Relaxed structures: R-3m Ti5Al2C3(0001) on P63mc GaN(0001)A

4 cells of Ti5Al2C3(0001) on 4 of GaN(0001)A, with [11-20] along [11-20]; the film is strained by +4.0% and +4.0% in the plane and −2.0% along its normal. The learned potential PET-MAD placed the film on the substrate, for up to three pairs of terminations. DFT then relaxed up to 6 Å on each side of the interface, with the rest of the substrate held and the rest of the film rigid, and the same atoms of each slab alone.

The interface (8 Al, 12 C, 36 Ga, 36 N and 20 Ti atoms), relaxed in r2SCAN+rVV10:
112
Lattice="6.3647 0 0 -3.1824 5.512 0 0 0 50.4" pbc="T T F"
N 1.593 0.886 6.513
N -0.026 3.689 6.514
N 3.21 3.69 6.513
Ga 0.217 1.96 7.12
Ga 2.969 1.961 7.119
Ga 1.592 4.343 7.12
Ga -1.589 4.594 7.057
N -0.011 1.831 9.053
N 3.195 1.831 9.052
N -1.59 4.594 9.076
N 1.592 4.606 9.052
Ga 1.593 0.893 9.688
Ga 4.774 0.918 9.686
Ga -0.022 3.688 9.687
Ga 3.207 3.688 9.687
N 1.591 0.919 11.636
N 4.774 0.919 11.636
N 0 3.675 11.636
N 3.182 3.675 11.636
Ga 0 1.837 12.275
Ga 3.182 1.837 12.275
Ga -1.591 4.593 12.275
Ga 1.591 4.593 12.275
N 0 1.837 14.227
N 3.182 1.837 14.227
N -1.591 4.593 14.227
N 1.591 4.593 14.227
Ga 1.591 0.919 14.866
Ga 4.774 0.919 14.866
Ga 0 3.675 14.866
Ga 3.182 3.675 14.866
N 1.591 0.919 16.819
N 4.774 0.919 16.819
N 0 3.675 16.819
N 3.182 3.675 16.819
Ga 0 1.837 17.458
Ga 3.182 1.837 17.458
Ga -1.591 4.593 17.458
Ga 1.591 4.593 17.458
N 0 1.837 19.41
N 3.182 1.837 19.41
N -1.591 4.593 19.41
N 1.591 4.593 19.41
Ga 1.591 0.919 20.049
Ga 4.774 0.919 20.049
Ga 0 3.675 20.049
Ga 3.182 3.675 20.049
N 1.591 0.919 22.001
N 4.774 0.919 22.001
N 0 3.675 22.001
N 3.182 3.675 22.001
Ga 0 1.837 22.64
Ga 3.182 1.837 22.64
Ga -1.591 4.593 22.64
Ga 1.591 4.593 22.64
N -0.001 1.836 24.611
N 3.182 1.847 24.584
N -1.601 4.587 24.584
N 1.6 4.587 24.584
Ga 1.614 0.903 25.213
Ga 4.749 0.903 25.213
Ga -0.001 3.701 25.213
Ga 3.182 3.673 25.262
N 1.626 0.895 27.155
N 4.736 0.895 27.156
N -0.001 3.714 27.156
N 3.181 3.672 27.232
Ga -0.002 1.835 27.555
Ga 3.18 1.827 27.945
Ga -1.586 4.595 27.945
Ga 1.584 4.594 27.943
N -0.004 1.833 29.436
Ti 1.5 0.965 30.363
Ti 4.86 0.965 30.361
Ti -0.002 3.568 30.361
Ti 3.178 3.671 30.387
C -0.004 5.508 31.445
C 1.613 2.765 31.476
C 4.746 2.766 31.477
C 3.18 5.479 31.476
Ti 3.179 1.812 32.703
Ti -1.577 4.598 32.703
Ti 1.572 4.598 32.704
Ti -0.003 1.833 32.772
C 1.587 0.914 34.008
C 4.769 0.916 34.009
C -0.005 3.67 34.009
C 3.179 3.67 34.018
Ti 1.587 2.751 35.049
Ti 4.77 2.751 35.049
Ti -0.004 5.508 35.049
Ti 3.179 5.508 35.049
Al -0.004 1.832 37.304
Al 3.178 1.832 37.304
Al -1.595 4.588 37.304
Al 1.587 4.588 37.304
Ti 1.587 2.75 39.512
Ti 4.77 2.75 39.512
Ti -0.004 5.506 39.512
Ti 3.179 5.506 39.512
C 1.588 0.914 40.632
C 4.771 0.914 40.632
C -0.003 3.67 40.632
C 3.179 3.67 40.632
Ti -0.003 1.832 41.759
Ti 3.179 1.832 41.759
Ti -1.595 4.588 41.759
Ti 1.588 4.588 41.759
Al -1.588 2.751 43.939
Al 1.594 2.751 43.939
Al -3.179 5.507 43.939
Al 0.003 5.507 43.939

The strained slab of R-3m Ti5Al2C3(0001) alone (8 Al, 12 C and 20 Ti atoms), relaxed in r2SCAN+rVV10:
40
Lattice="6.3647 0 0 -3.1824 5.512 0 0 0 26.88" pbc="T T F"
Ti 1.585 0.908 6.68
Ti 4.768 0.908 6.68
Ti -0.006 3.664 6.68
Ti 3.177 3.664 6.68
C 1.586 2.746 7.623
C 4.768 2.746 7.623
C -0.005 5.502 7.623
C 3.177 5.502 7.623
Ti -0.005 1.827 8.954
Ti 3.177 1.827 8.954
Ti -1.596 4.583 8.954
Ti 1.586 4.583 8.954
C 1.586 0.908 10.214
C 4.768 0.908 10.214
C -0.005 3.664 10.214
C 3.177 3.664 10.214
Ti 1.586 2.745 11.248
Ti 4.769 2.745 11.248
Ti -0.005 5.502 11.248
Ti 3.177 5.502 11.248
Al -0.005 1.826 13.503
Al 3.177 1.826 13.503
Al -1.597 4.582 13.503
Al 1.586 4.582 13.503
Ti 1.586 2.744 15.711
Ti 4.769 2.744 15.711
Ti -0.005 5.5 15.711
Ti 3.177 5.5 15.711
C 1.587 0.908 16.831
C 4.769 0.908 16.831
C -0.004 3.664 16.831
C 3.178 3.664 16.831
Ti -0.005 1.826 17.958
Ti 3.178 1.826 17.958
Ti -1.596 4.582 17.958
Ti 1.587 4.582 17.958
Al 1.593 2.745 20.138
Al 4.775 2.745 20.138
Al 0.002 5.501 20.138
Al 3.184 5.501 20.138

The interface (8 Al, 12 C, 36 Ga, 36 N and 20 Ti atoms), relaxed in r2SCAN+rVV10:
112
Lattice="6.3647 0 0 -3.1824 5.512 0 0 0 51.84" pbc="T T F"
Ga 3.207 3.675 6.747
N 3.183 3.672 8.679
N 1.587 0.918 8.826
N 4.774 0.918 8.825
N -0.002 3.671 8.827
Ga -0.001 1.836 9.22
Ga 3.182 1.805 9.271
Ga -1.565 4.608 9.272
Ga 1.565 4.607 9.269
N 0.001 1.837 11.284
N 3.183 1.847 11.28
N -1.599 4.588 11.28
N 1.6 4.588 11.279
Ga 1.589 0.92 11.852
Ga 4.778 0.92 11.851
Ga 0.001 3.671 11.852
Ga 3.183 3.675 11.876
N 1.591 0.919 13.836
N 4.774 0.919 13.836
N 0 3.675 13.836
N 3.182 3.675 13.836
Ga 0 1.837 14.475
Ga 3.182 1.837 14.475
Ga -1.591 4.593 14.475
Ga 1.591 4.593 14.475
N 0 1.837 16.427
N 3.182 1.837 16.427
N -1.591 4.593 16.427
N 1.591 4.593 16.427
Ga 1.591 0.919 17.066
Ga 4.774 0.919 17.066
Ga 0 3.675 17.066
Ga 3.182 3.675 17.066
N 1.591 0.919 19.018
N 4.774 0.919 19.018
N 0 3.675 19.018
N 3.182 3.675 19.018
Ga 0 1.837 19.657
Ga 3.182 1.837 19.657
Ga -1.591 4.593 19.657
Ga 1.591 4.593 19.657
N 0 1.837 21.61
N 3.182 1.837 21.61
N -1.591 4.593 21.61
N 1.591 4.593 21.61
Ga 1.591 0.919 22.249
Ga 4.774 0.919 22.249
Ga 0 3.675 22.249
Ga 3.182 3.675 22.249
N 1.591 0.919 24.201
N 4.774 0.919 24.201
N 0 3.675 24.201
N 3.182 3.675 24.201
Ga 0 1.837 24.84
Ga 3.182 1.837 24.84
Ga -1.591 4.593 24.84
Ga 1.591 4.593 24.84
N -0.019 1.847 26.803
N 3.2 1.847 26.803
N -1.592 4.572 26.803
N 1.59 4.593 26.795
Ga 1.59 0.918 27.294
Ga 4.773 0.884 27.472
Ga 0.029 3.691 27.472
Ga 3.152 3.691 27.472
N 1.589 0.917 29.247
N 4.772 0.884 29.431
N 0.027 3.69 29.432
N 3.152 3.69 29.431
Ga 0.006 1.832 29.77
Ga 3.173 1.831 29.77
Ga -1.593 4.601 29.77
Ti 4.773 0.906 31.597
Ti 0.009 3.677 31.597
Ti 3.171 3.679 31.597
Ti 1.591 0.916 31.687
C 4.772 2.754 32.618
C 1.589 2.764 32.655
C 0.007 5.505 32.657
C 3.172 5.506 32.655
Ti -0.013 1.842 33.949
Ti 3.192 1.841 33.949
Ti -1.592 4.579 33.949
Ti 1.59 4.591 33.925
C 1.588 0.918 35.201
C 4.77 0.919 35.198
C -0.004 3.673 35.198
C 3.18 3.673 35.2
Ti 1.588 2.755 36.242
Ti 4.771 2.755 36.242
Ti -0.003 5.511 36.242
Ti 3.179 5.511 36.242
Al -0.003 1.836 38.498
Al 3.179 1.836 38.498
Al -1.594 4.592 38.498
Al 1.588 4.592 38.498
Ti 1.588 2.753 40.706
Ti 4.771 2.753 40.706
Ti -0.003 5.509 40.706
Ti 3.179 5.509 40.706
C 1.589 0.917 41.825
C 4.771 0.917 41.825
C -0.002 3.673 41.825
C 3.18 3.673 41.825
Ti -0.003 1.836 42.953
Ti 3.18 1.836 42.953
Ti -1.594 4.592 42.953
Ti 1.589 4.592 42.953
Al -1.587 2.755 45.133
Al 1.595 2.755 45.133
Al -3.179 5.511 45.133
Al 0.004 5.511 45.133

The interface (8 Al, 12 C, 36 Ga, 36 N and 20 Ti atoms), relaxed in r2SCAN+rVV10:
112
Lattice="6.3647 0 0 -3.1824 5.512 0 0 0 50.4" pbc="T T F"
N 1.593 0.886 6.649
N 3.21 3.69 6.649
N -0.026 3.689 6.651
Ga -1.589 4.594 7.194
Ga 0.217 1.96 7.256
Ga 2.969 1.961 7.255
Ga 1.592 4.343 7.256
N -0.011 1.831 9.189
N 3.195 1.831 9.188
N -1.59 4.594 9.213
N 1.592 4.606 9.188
Ga 1.593 0.893 9.824
Ga 4.774 0.918 9.822
Ga -0.022 3.688 9.823
Ga 3.207 3.688 9.823
N 1.591 0.919 11.772
N 4.774 0.919 11.772
N 0 3.675 11.772
N 3.182 3.675 11.772
Ga 0 1.837 12.411
Ga 3.182 1.837 12.411
Ga -1.591 4.593 12.411
Ga 1.591 4.593 12.411
N 0 1.837 14.364
N 3.182 1.837 14.364
N -1.591 4.593 14.364
N 1.591 4.593 14.364
Ga 1.591 0.919 15.002
Ga 4.774 0.919 15.002
Ga 0 3.675 15.002
Ga 3.182 3.675 15.002
N 1.591 0.919 16.955
N 4.774 0.919 16.955
N 0 3.675 16.955
N 3.182 3.675 16.955
Ga 0 1.837 17.594
Ga 3.182 1.837 17.594
Ga -1.591 4.593 17.594
Ga 1.591 4.593 17.594
N 0 1.837 19.546
N 3.182 1.837 19.546
N -1.591 4.593 19.546
N 1.591 4.593 19.546
Ga 1.591 0.919 20.185
Ga 4.774 0.919 20.185
Ga 0 3.675 20.185
Ga 3.182 3.675 20.185
N 1.591 0.919 22.138
N 4.774 0.919 22.138
N 0 3.675 22.138
N 3.182 3.675 22.138
Ga 0 1.837 22.777
Ga 3.182 1.837 22.777
Ga -1.591 4.593 22.777
Ga 1.591 4.593 22.777
N 0.003 1.836 24.734
N 3.187 1.835 24.727
N -1.584 4.593 24.727
N 1.6 4.59 24.728
Ga 1.6 0.915 25.354
Ga 4.772 0.911 25.355
Ga 0.008 3.68 25.354
Ga 3.193 3.672 25.361
N 1.6 0.918 27.312
N 4.776 0.906 27.312
N 0.017 3.677 27.311
N 3.208 3.668 27.306
Ga 0.001 1.835 27.882
Ga 3.19 1.823 28.018
Ga -1.564 4.6 28.019
Ga 1.608 4.585 28.018
N -0.032 1.844 29.872
Al 3.121 0.012 30.436
Al 1.569 2.796 30.423
Al 4.716 2.772 30.413
Al 3.103 5.495 30.423
Ti -0.051 1.85 32.584
Ti 3.131 1.856 32.612
Ti -1.652 4.602 32.611
Ti 1.541 4.604 32.618
C 1.534 0.934 33.726
C 4.728 0.936 33.732
C -0.054 3.679 33.731
C 3.131 3.686 33.73
Ti 3.13 0.012 34.832
Ti 6.315 0.015 34.841
Ti 1.538 2.765 34.841
Ti 4.726 2.766 34.839
Al -0.052 1.85 37.077
Al 3.131 1.85 37.077
Al -1.643 4.606 37.077
Al 1.539 4.606 37.077
Ti 3.131 0.012 39.333
Ti 6.313 0.012 39.333
Ti 1.539 2.768 39.333
Ti 4.722 2.768 39.333
C 1.539 0.931 40.364
C 4.722 0.931 40.364
C -0.052 3.687 40.364
C 3.131 3.687 40.364
Ti -0.054 1.85 41.606
Ti 3.129 1.85 41.606
Ti -1.645 4.606 41.606
Ti 1.538 4.606 41.606
C 3.131 0.013 42.944
C 6.313 0.013 42.944
C 1.539 2.769 42.944
C 4.722 2.769 42.944
Ti 1.538 0.932 43.839
Ti 4.721 0.932 43.839
Ti -0.053 3.688 43.839
Ti 3.129 3.688 43.839

The strained slab of R-3m Ti5Al2C3(0001) alone (8 Al, 12 C and 20 Ti atoms), relaxed in r2SCAN+rVV10:
40
Lattice="6.3647 0 0 -3.1824 5.512 0 0 0 26.88" pbc="T T F"
Al 3.154 0.006 6.729
Al 6.338 0.005 6.729
Al 1.562 2.763 6.728
Al 4.745 2.764 6.728
Ti -0.026 1.842 8.896
Ti 3.157 1.842 8.896
Ti -1.617 4.598 8.897
Ti 1.566 4.598 8.896
C 1.565 0.924 10.033
C 4.747 0.924 10.033
C -0.026 3.679 10.033
C 3.156 3.68 10.033
Ti 3.156 0.005 11.135
Ti 6.338 0.005 11.135
Ti 1.565 2.761 11.135
Ti 4.747 2.761 11.135
Al -0.027 1.842 13.377
Al 3.156 1.842 13.377
Al -1.618 4.598 13.377
Al 1.564 4.598 13.377
Ti 3.155 0.004 15.633
Ti 6.338 0.004 15.633
Ti 1.564 2.76 15.633
Ti 4.747 2.76 15.633
C 1.564 0.923 16.664
C 4.747 0.923 16.664
C -0.027 3.679 16.664
C 3.155 3.679 16.664
Ti -0.029 1.842 17.906
Ti 3.154 1.842 17.906
Ti -1.62 4.598 17.906
Ti 1.563 4.598 17.906
C 3.156 0.005 19.244
C 6.338 0.005 19.244
C 1.564 2.761 19.244
C 4.747 2.761 19.244
Ti 1.563 0.924 20.139
Ti 4.745 0.924 20.139
Ti -0.028 3.68 20.139
Ti 3.154 3.68 20.139
